Relaxed surfaces of CoGa3Si2O10 (P21212)

Miller indices refer to the conventional cell with roughly a = 7.8 Å, b = 8.1 Å, c = 5.7 Å. A slab's termination, or an adsorbate's site, needn't be the most stable one. Unless it was free, the lattice is the bulk crystal's, which may come from another functional.

A (110) slab (8 Co, 24 Ga, 80 O and 16 Si atoms), relaxed in r2SCAN with the first 38 atoms held:
128
Lattice="-11.4348 0 0 -5.7174 -11.2427 0 0 0 26.9588" pbc="T T F"
O -14.195 -10.905 6.049
O -11.563 -10.869 5.964
O -8.478 -10.904 6.049
O -5.846 -10.869 5.965
O -7.108 -1.944 6.597
O -1.392 -1.944 6.599
Si -7.132 -0.296 6.64
Si -1.415 -0.296 6.641
Ga -15.754 -10.335 6.719
Ga -10.037 -10.335 6.719
O -15.738 -8.661 7.542
O -10.022 -8.661 7.543
Ga -12.85 -2.822 8.147
Ga -7.133 -2.822 8.145
O -12.829 -11.19 8.322
O -7.112 -11.19 8.323
O -15.753 -11.193 8.383
O -10.035 -11.194 8.383
O -12.861 -4.621 8.706
O -7.144 -4.621 8.707
O -10.045 -4.516 8.965
O -4.328 -4.515 8.965
O -8.657 -2.219 9.025
O -2.939 -2.22 9.029
Si -15.742 -8.63 9.135
Si -10.025 -8.63 9.135
O -11.365 -2.116 9.073
O -5.647 -2.115 9.07
Ga -14.29 -5.723 9.427
Co -11.494 -5.717 9.395
Ga -8.572 -5.723 9.428
Co -5.777 -5.718 9.395
Si -10.021 -2.938 9.467
Si -4.305 -2.938 9.467
Co -11.399 -0.179 9.548
Co -5.682 -0.179 9.548
Ga -8.577 -0.131 9.51
Ga -2.86 -0.13 9.511
O -12.85 -6.951 9.52
O -7.132 -6.951 9.52
O -10.047 -6.992 9.572
O -4.329 -6.992 9.572
O -11.334 -9.393 9.864
O -5.617 -9.393 9.864
O -14.394 -9.282 9.873
O -8.677 -9.282 9.873
Ga -12.844 -8.566 10.613
Ga -7.127 -8.566 10.613
O -7.128 -0.588 10.814
O -1.41 -0.588 10.815
O -10.001 -0.355 10.803
O -4.284 -0.355 10.803
O -10.03 -3.013 11.082
O -4.32 -3.013 11.082
O -11.541 -5.293 11.244
O -5.824 -5.295 11.243
O -8.461 -5.246 11.326
O -2.744 -5.245 11.325
Si -12.856 -5.846 12.1
Si -7.138 -5.847 12.099
O -12.859 -7.453 12.157
O -7.141 -7.453 12.157
Ga -10.013 -4.525 12.204
Ga -4.296 -4.525 12.204
O -12.851 -9.762 12.303
O -7.133 -9.762 12.303
Ga -10.013 -1.446 12.257
Ga -4.296 -1.446 12.257
Si -7.136 -0.126 12.361
Si -1.418 -0.125 12.361
O -8.461 -0.723 13.134
O -2.743 -0.722 13.135
O -11.541 -0.683 13.218
O -5.824 -0.683 13.218
O -10.022 -2.959 13.379
O -4.298 -2.959 13.38
O -12.846 -5.384 13.647
O -7.129 -5.384 13.646
O -10.002 -5.617 13.658
O -4.284 -5.618 13.657
Ga -12.844 -8.648 13.848
Ga -7.127 -8.648 13.848
O -14.395 -7.934 14.588
O -8.677 -7.933 14.588
O -11.334 -7.822 14.596
O -5.617 -7.822 14.596
O -12.849 -10.264 14.94
O -7.131 -10.264 14.94
O -15.763 -10.223 14.889
O -10.046 -10.223 14.888
Co -11.399 -5.794 14.912
Co -5.682 -5.795 14.911
Ga -14.295 -5.842 14.951
Ga -8.577 -5.842 14.95
Si -10.019 -3.034 14.994
Si -4.301 -3.034 14.994
Ga -8.571 -0.249 15.033
Ga -2.854 -0.249 15.033
Co -11.494 -0.255 15.066
Co -5.776 -0.255 15.066
Si -15.743 -8.585 15.326
Si -10.025 -8.585 15.326
O -11.364 -3.856 15.385
O -5.647 -3.856 15.383
O -8.656 -3.754 15.439
O -2.938 -3.755 15.442
O -10.045 -1.456 15.496
O -4.327 -1.456 15.496
O -7.143 -1.352 15.754
O -1.426 -1.351 15.755
O -12.829 -6.025 16.139
O -10.036 -6.023 16.077
O -7.111 -6.025 16.139
O -4.319 -6.022 16.077
Ga -7.13 -3.15 16.314
Ga -12.847 -3.15 16.316
O -15.74 -8.555 16.919
O -10.021 -8.555 16.919
Ga -10.036 -6.881 17.742
Ga -4.319 -6.88 17.742
Si -12.848 -5.677 17.82
Si -7.131 -5.676 17.82
O -12.819 -4.029 17.865
O -7.101 -4.028 17.863
O -14.196 -6.308 18.411
O -8.478 -6.307 18.411
O -11.564 -6.35 18.497
O -5.846 -6.349 18.497
